Relaxed structures from a DFT study of RuCp2 adsorbed on W(110), with half a layer of O in threefold hollows (2×1)

They can include metastable forms and reference structures, such as a clean host or a free molecule. Learned potentials proposed many of the starting structures, and made any amorphous part.

A slab (C10H10O8RuW64), relaxed in r2SCAN+rVV10 with the first 32 atoms held:
93
Lattice="10.9511 0 0 -3.6504 10.3248 0 0 0 29" pbc="T T F"
W 0.913 1.291 5
W 3.65 1.291 5
W 6.388 1.291 5
W 9.126 1.291 5
W 0 3.872 5
W 2.738 3.872 5
W 5.476 3.872 5
W 8.213 3.872 5
W -0.913 6.453 5
W 1.825 6.453 5
W 4.563 6.453 5
W 7.301 6.453 5
W -1.825 9.034 5
W 0.913 9.034 5
W 3.65 9.034 5
W 6.388 9.034 5
W 0 0 7.235
W 2.738 0 7.235
W 5.476 0 7.235
W 8.213 0 7.235
W -0.913 2.581 7.235
W 1.825 2.581 7.235
W 4.563 2.581 7.235
W 7.301 2.581 7.235
W -1.825 5.162 7.235
W 0.913 5.162 7.235
W 3.65 5.162 7.235
W 6.388 5.162 7.235
W -2.738 7.744 7.235
W 0 7.744 7.235
W 2.738 7.744 7.235
W 5.476 7.744 7.235
W 0.905 1.301 9.5
W 3.632 1.302 9.461
W 6.377 1.3 9.501
W 9.107 1.301 9.459
W -0.007 3.882 9.498
W 2.72 3.885 9.466
W 5.464 3.883 9.501
W 8.195 3.882 9.458
W -0.921 6.462 9.498
W 1.809 6.463 9.464
W 4.552 6.462 9.503
W 7.283 6.465 9.459
W -1.835 9.044 9.499
W 0.894 9.046 9.46
W 3.641 9.044 9.498
W 6.371 9.049 9.458
W 5.377 0.083 11.668
W 10.851 0.084 11.662
W 1.839 2.557 11.718
W 7.316 2.554 11.715
W 4.466 2.661 11.659
W 9.933 2.658 11.656
W 0.923 5.138 11.721
W 6.408 5.138 11.71
W 3.546 5.239 11.687
W 9.022 5.248 11.659
W 0.016 7.72 11.715
W 5.494 7.723 11.711
W 2.639 7.832 11.657
W 8.118 7.829 11.66
W -0.897 10.301 11.717
W 4.576 10.3 11.716
O 0.406 3.484 12.842
O 1.335 0.907 12.86
O 6.809 0.905 12.863
O 5.907 3.486 12.861
O -0.496 6.071 12.857
O 5.019 6.089 12.857
O 4.075 8.646 12.861
O -1.401 8.651 12.86
H 4.505 4.248 14.607
H 3.071 6.542 14.648
C 3.46 4.337 14.855
C 2.691 5.555 14.867
C 2.599 3.274 15.28
C 1.369 5.234 15.318
H 2.872 2.233 15.364
H 0.55 5.928 15.42
C 1.315 3.83 15.566
H 0.444 3.278 15.883
Ru 2.793 4.735 16.887
H 5.495 4.797 17.996
H 4.087 7.096 18.018
C 4.46 4.904 18.281
C 3.714 6.122 18.293
C 3.594 3.852 18.708
C 2.386 5.823 18.728
H 3.859 2.811 18.804
H 1.582 6.533 18.844
C 2.312 4.419 18.984
H 1.441 3.883 19.329

A slab (C10H10O8RuW64), relaxed in r2SCAN+rVV10 with the first 32 atoms held:
93
Lattice="10.9511 0 0 -3.6504 10.3248 0 0 0 29" pbc="T T F"
W 0.913 1.291 5
W 3.65 1.291 5
W 6.388 1.291 5
W 9.126 1.291 5
W 0 3.872 5
W 2.738 3.872 5
W 5.476 3.872 5
W 8.213 3.872 5
W -0.913 6.453 5
W 1.825 6.453 5
W 4.563 6.453 5
W 7.301 6.453 5
W -1.825 9.034 5
W 0.913 9.034 5
W 3.65 9.034 5
W 6.388 9.034 5
W 0 0 7.235
W 2.738 0 7.235
W 5.476 0 7.235
W 8.213 0 7.235
W -0.913 2.581 7.235
W 1.825 2.581 7.235
W 4.563 2.581 7.235
W 7.301 2.581 7.235
W -1.825 5.162 7.235
W 0.913 5.162 7.235
W 3.65 5.162 7.235
W 6.388 5.162 7.235
W -2.738 7.744 7.235
W 0 7.744 7.235
W 2.738 7.744 7.235
W 5.476 7.744 7.235
W 0.904 1.301 9.498
W 3.634 1.305 9.458
W 6.379 1.301 9.499
W 9.108 1.302 9.46
W -0.011 3.882 9.5
W 2.719 3.882 9.459
W 5.468 3.882 9.5
W 8.195 3.883 9.461
W -0.925 6.465 9.501
W 1.807 6.463 9.458
W 4.556 6.463 9.498
W 7.283 6.467 9.466
W -1.836 9.043 9.503
W 0.895 9.046 9.459
W 3.642 9.043 9.498
W 6.372 9.044 9.464
W 5.381 0.085 11.659
W 10.852 0.088 11.656
W 1.839 2.556 11.716
W 7.316 2.557 11.717
W 4.463 2.665 11.662
W 9.94 2.664 11.668
W 0.928 5.135 11.715
W 6.402 5.138 11.717
W 3.545 5.239 11.656
W 9.029 5.242 11.659
W 0.02 7.719 11.709
W 5.486 7.719 11.72
W 2.634 7.829 11.659
W 8.109 7.82 11.687
W -0.894 10.304 11.71
W 4.579 10.301 11.715
O 4.97 6.065 12.842
O 1.338 0.902 12.861
O 6.812 0.907 12.86
O 0.421 3.486 12.863
O 5.898 3.488 12.86
O -0.482 6.066 12.861
O -1.368 8.669 12.856
O 4.066 8.652 12.856
H -1.907 6.799 14.609
H 7.677 9.134 14.618
C 7.268 8.161 14.847
C 8.001 6.921 14.854
C 7.109 5.89 15.293
C 5.936 7.885 15.3
H 7.351 4.843 15.391
H 5.137 8.605 15.39
C 5.841 6.487 15.568
H 4.955 5.965 15.891
Ru 7.342 7.371 16.878
H -0.915 7.323 18.006
H -2.205 9.69 17.961
C -1.945 7.489 18.281
C -2.628 8.743 18.258
C 8.085 6.493 18.727
C 6.979 8.522 18.689
H 6.212 9.275 18.782
H 8.297 5.442 18.851
C 6.832 7.131 18.98
H 5.933 6.65 19.331

A slab (C10H10O8RuW64), relaxed in r2SCAN+rVV10 with the first 32 atoms held:
93
Lattice="10.9511 0 0 -3.6504 10.3248 0 0 0 29" pbc="T T F"
W 0.913 1.291 5
W 3.65 1.291 5
W 6.388 1.291 5
W 9.126 1.291 5
W 0 3.872 5
W 2.738 3.872 5
W 5.476 3.872 5
W 8.213 3.872 5
W -0.913 6.453 5
W 1.825 6.453 5
W 4.563 6.453 5
W 7.301 6.453 5
W -1.825 9.034 5
W 0.913 9.034 5
W 3.65 9.034 5
W 6.388 9.034 5
W 0 0 7.235
W 2.738 0 7.235
W 5.476 0 7.235
W 8.213 0 7.235
W -0.913 2.581 7.235
W 1.825 2.581 7.235
W 4.563 2.581 7.235
W 7.301 2.581 7.235
W -1.825 5.162 7.235
W 0.913 5.162 7.235
W 3.65 5.162 7.235
W 6.388 5.162 7.235
W -2.738 7.744 7.235
W 0 7.744 7.235
W 2.738 7.744 7.235
W 5.476 7.744 7.235
W 0.902 1.3 9.503
W 3.632 1.302 9.459
W 6.38 1.3 9.497
W 9.11 1.302 9.464
W -0.009 3.882 9.499
W 2.721 3.886 9.458
W 5.466 3.882 9.499
W 8.195 3.884 9.46
W -0.924 6.463 9.5
W 1.806 6.465 9.459
W 4.555 6.464 9.5
W 7.282 6.464 9.461
W -1.837 9.046 9.501
W 0.894 9.044 9.458
W 3.643 9.044 9.499
W 6.371 9.049 9.466
W 5.371 0.085 11.66
W 10.846 0.079 11.689
W 1.844 2.562 11.71
W 7.316 2.558 11.715
W 4.468 2.667 11.659
W 9.94 2.668 11.658
W 0.926 5.139 11.717
W 6.403 5.139 11.717
W 3.551 5.247 11.662
W 9.028 5.246 11.668
W 0.013 7.718 11.717
W 5.489 7.72 11.718
W 2.632 7.821 11.659
W 8.116 7.823 11.659
W -0.893 10.3 11.71
W 4.571 10.301 11.718
O 4.06 8.649 12.845
O 1.372 0.927 12.856
O 6.803 0.909 12.855
O 0.427 3.486 12.861
O 5.9 3.489 12.861
O -0.492 6.068 12.864
O 4.985 6.071 12.861
O -1.401 8.648 12.863
H -0.467 1.583 14.638
H -2.943 9.468 14.607
C 10.002 0.645 14.87
C 6.979 9.673 14.858
C 8.655 0.476 15.328
C 6.009 8.717 15.302
H 7.918 1.258 15.429
H 6.162 7.651 15.389
C 4.796 9.413 15.587
H 3.871 8.965 15.912
Ru 6.376 10.155 16.893
H 0.703 1.995 17.987
H -1.888 9.841 17.991
C 0.194 1.089 18.277
C -2.895 10.1 18.279
C 9.791 0.991 18.721
C 7.05 9.191 18.724
H 9.099 1.811 18.83
H 7.163 8.124 18.838
C 5.865 9.942 18.997
H 4.928 9.542 19.353

A slab (C10H10O8RuW64), relaxed in r2SCAN+rVV10 with the first 32 atoms held:
93
Lattice="10.9511 0 0 -3.6504 10.3248 0 0 0 29" pbc="T T F"
W 0.913 1.291 5
W 3.65 1.291 5
W 6.388 1.291 5
W 9.126 1.291 5
W 0 3.872 5
W 2.738 3.872 5
W 5.476 3.872 5
W 8.213 3.872 5
W -0.913 6.453 5
W 1.825 6.453 5
W 4.563 6.453 5
W 7.301 6.453 5
W -1.825 9.034 5
W 0.913 9.034 5
W 3.65 9.034 5
W 6.388 9.034 5
W 0 0 7.235
W 2.738 0 7.235
W 5.476 0 7.235
W 8.213 0 7.235
W -0.913 2.581 7.235
W 1.825 2.581 7.235
W 4.563 2.581 7.235
W 7.301 2.581 7.235
W -1.825 5.162 7.235
W 0.913 5.162 7.235
W 3.65 5.162 7.235
W 6.388 5.162 7.235
W -2.738 7.744 7.235
W 0 7.744 7.235
W 2.738 7.744 7.235
W 5.476 7.744 7.235
W 0.904 1.301 9.498
W 3.634 1.305 9.458
W 6.379 1.3 9.499
W 9.108 1.302 9.46
W -0.011 3.882 9.5
W 2.718 3.882 9.458
W 5.468 3.882 9.5
W 8.195 3.883 9.462
W -0.924 6.464 9.501
W 1.807 6.463 9.458
W 4.556 6.463 9.498
W 7.283 6.466 9.466
W -1.836 9.043 9.503
W 0.895 9.046 9.459
W 3.643 9.043 9.498
W 6.372 9.044 9.464
W 5.381 0.085 11.66
W 10.853 0.088 11.658
W 1.838 2.556 11.716
W 7.316 2.557 11.717
W 4.463 2.664 11.662
W 9.941 2.664 11.668
W 0.928 5.135 11.714
W 6.402 5.137 11.718
W 3.544 5.238 11.655
W 9.029 5.242 11.66
W 0.019 7.72 11.71
W 5.487 7.719 11.721
W 2.635 7.829 11.659
W 8.11 7.82 11.685
W -0.894 10.305 11.711
W 4.58 10.301 11.716
O 4.967 6.063 12.84
O 1.337 0.903 12.861
O 6.812 0.906 12.86
O 0.421 3.486 12.863
O 5.898 3.487 12.86
O -0.479 6.067 12.86
O -1.371 8.671 12.856
O 4.068 8.651 12.858
H -1.82 6.876 14.617
H 7.547 9.066 14.694
C 8.082 6.89 14.861
C 7.234 8.052 14.893
H 7.634 4.739 15.316
C 7.291 5.761 15.252
C 5.933 7.634 15.327
H 5.069 8.269 15.435
C 5.971 6.224 15.541
H 5.138 5.607 15.837
Ru 7.376 7.194 16.895
H -0.898 7.584 18
H -2.613 9.659 18.128
C -1.935 7.532 18.292
C -2.844 8.631 18.36
H 8.72 5.355 18.722
C 8.309 6.351 18.673
C 6.838 8.131 18.785
H 5.944 8.715 18.935
C 6.963 6.721 18.978
H 6.179 6.053 19.3

A slab (C10H10O8RuW64), relaxed in rev-vdW-DF2 with the first 32 atoms held:
93
Lattice="10.9873 0 0 -3.6624 10.3589 0 0 0 29.0957" pbc="T T F"
W 0.916 1.295 5.017
W 3.662 1.295 5.017
W 6.409 1.295 5.017
W 9.156 1.295 5.017
W 0 3.885 5.017
W 2.747 3.885 5.017
W 5.494 3.885 5.017
W 8.24 3.885 5.017
W -0.916 6.474 5.017
W 1.831 6.474 5.017
W 4.578 6.474 5.017
W 7.325 6.474 5.017
W -1.831 9.064 5.017
W 0.916 9.064 5.017
W 3.662 9.064 5.017
W 6.409 9.064 5.017
W 0 0 7.259
W 2.747 0 7.259
W 5.494 0 7.259
W 8.24 0 7.259
W -0.916 2.59 7.259
W 1.831 2.59 7.259
W 4.578 2.59 7.259
W 7.325 2.59 7.259
W -1.831 5.179 7.259
W 0.916 5.179 7.259
W 3.662 5.179 7.259
W 6.409 5.179 7.259
W -2.747 7.77 7.259
W 0 7.77 7.259
W 2.747 7.77 7.259
W 5.494 7.77 7.259
W 0.907 1.305 9.529
W 3.643 1.307 9.489
W 6.397 1.304 9.529
W 9.136 1.307 9.488
W -0.008 3.894 9.528
W 2.729 3.899 9.493
W 5.482 3.896 9.529
W 8.222 3.896 9.487
W -0.925 6.483 9.527
W 1.814 6.486 9.491
W 4.567 6.483 9.532
W 7.306 6.487 9.488
W -1.842 9.074 9.528
W 0.897 9.077 9.489
W 3.653 9.074 9.527
W 6.392 9.079 9.487
W 5.391 0.089 11.704
W 10.883 0.09 11.7
W 1.84 2.569 11.748
W 7.335 2.567 11.747
W 4.476 2.676 11.695
W 9.963 2.673 11.695
W 6.423 5.159 11.742
W 3.554 5.263 11.718
W 9.049 5.271 11.698
W 0.011 7.75 11.747
W 5.507 7.752 11.743
W 2.644 7.863 11.695
W 8.14 7.861 11.698
W -0.906 10.339 11.748
W 4.586 10.338 11.748
W 0.921 5.159 11.75
O 1.342 0.914 12.904
O 6.834 0.912 12.907
O 0.413 3.5 12.888
O 5.928 3.501 12.905
O -0.494 6.095 12.902
O 5.033 6.108 12.9
O -1.403 8.683 12.905
O 4.091 8.679 12.906
H 4.497 4.119 14.697
H 3.147 6.479 14.702
C 2.729 5.506 14.948
C 3.45 4.255 14.958
C 2.55 3.234 15.415
C 1.394 5.248 15.418
H 2.782 2.176 15.515
H 0.597 5.981 15.505
C 1.286 3.848 15.698
H 0.39 3.335 16.036
Ru 2.816 4.729 16.991
H 4.277 7.046 18.041
H 5.536 4.646 18.094
C 4.503 4.832 18.377
C 3.838 6.101 18.351
C 3.568 3.852 18.844
C 2.491 5.906 18.801
H 1.732 6.678 18.9
H 3.768 2.792 18.981
C 2.324 4.515 19.107
H 1.416 4.048 19.479

A slab (C10H10O8RuW64), relaxed in vdW-DF2 with the first 32 atoms held:
93
Lattice="11.2424 0 0 -3.7475 10.5994 0 0 0 29.7714" pbc="T T F"
W 0.937 1.325 5.133
W 3.747 1.325 5.133
W 6.558 1.325 5.133
W 9.369 1.325 5.133
W 0 3.975 5.133
W 2.811 3.975 5.133
W 5.622 3.975 5.133
W 8.431 3.975 5.133
W -0.937 6.625 5.133
W 1.873 6.625 5.133
W 4.684 6.625 5.133
W 7.495 6.625 5.133
W -1.874 9.274 5.133
W 0.937 9.274 5.133
W 3.747 9.274 5.133
W 6.558 9.274 5.133
W 0 0 7.428
W 2.811 0 7.428
W 5.622 0 7.428
W 8.431 0 7.428
W -0.937 2.65 7.428
W 1.873 2.65 7.428
W 4.684 2.65 7.428
W 7.495 2.65 7.428
W -1.874 5.299 7.428
W 0.937 5.299 7.428
W 3.747 5.299 7.428
W 6.558 5.299 7.428
W -2.811 7.95 7.428
W 0 7.95 7.428
W 2.811 7.95 7.428
W 5.622 7.95 7.428
W 3.728 1.338 9.712
W 9.348 1.337 9.71
W 2.792 3.988 9.712
W 8.413 3.987 9.711
W 1.855 6.638 9.711
W 7.476 6.638 9.711
W 0.918 9.288 9.712
W 6.54 9.289 9.711
W 0.929 1.335 9.754
W 6.549 1.335 9.754
W -0.007 3.985 9.751
W 5.612 3.985 9.754
W -0.945 6.634 9.753
W 4.675 6.635 9.754
W -1.882 9.284 9.754
W 3.739 9.285 9.753
W 5.506 0.091 11.977
W 11.125 0.092 11.975
W 1.901 2.619 12.025
W 7.523 2.619 12.026
W 4.569 2.74 11.973
W 10.186 2.736 11.97
W 0.964 5.269 12.024
W 6.589 5.27 12.023
W 3.63 5.391 11.976
W 9.251 5.393 11.974
W 0.03 7.919 12.028
W 5.652 7.923 12.024
W 2.696 8.043 11.974
W 8.319 8.041 11.974
W -0.908 10.569 12.028
W 4.711 10.569 12.027
O 1.377 0.924 13.185
O 6.996 0.922 13.186
O 0.427 3.569 13.169
O 6.066 3.573 13.185
O -0.495 6.22 13.186
O 5.138 6.232 13.18
O -1.432 8.872 13.185
O 4.187 8.87 13.186
H 4.955 4.466 15.444
C 3.898 4.349 15.617
H 3.134 6.46 15.552
C 2.925 5.408 15.663
H 3.652 2.122 15.8
C 3.203 3.103 15.798
C 1.633 4.815 15.887
H 0.695 5.343 15.941
C 1.806 3.393 15.967
H 1.021 2.665 16.093
Ru 2.947 4.354 17.658
H 5.446 4.872 19.211
H 3.516 6.761 19.329
C 4.392 4.694 19.356
C 3.367 5.697 19.419
H 4.274 2.46 19.546
C 3.77 3.412 19.533
C 2.111 5.035 19.636
C 2.36 3.623 19.707
H 1.152 5.516 19.741
H 1.621 2.857 19.875
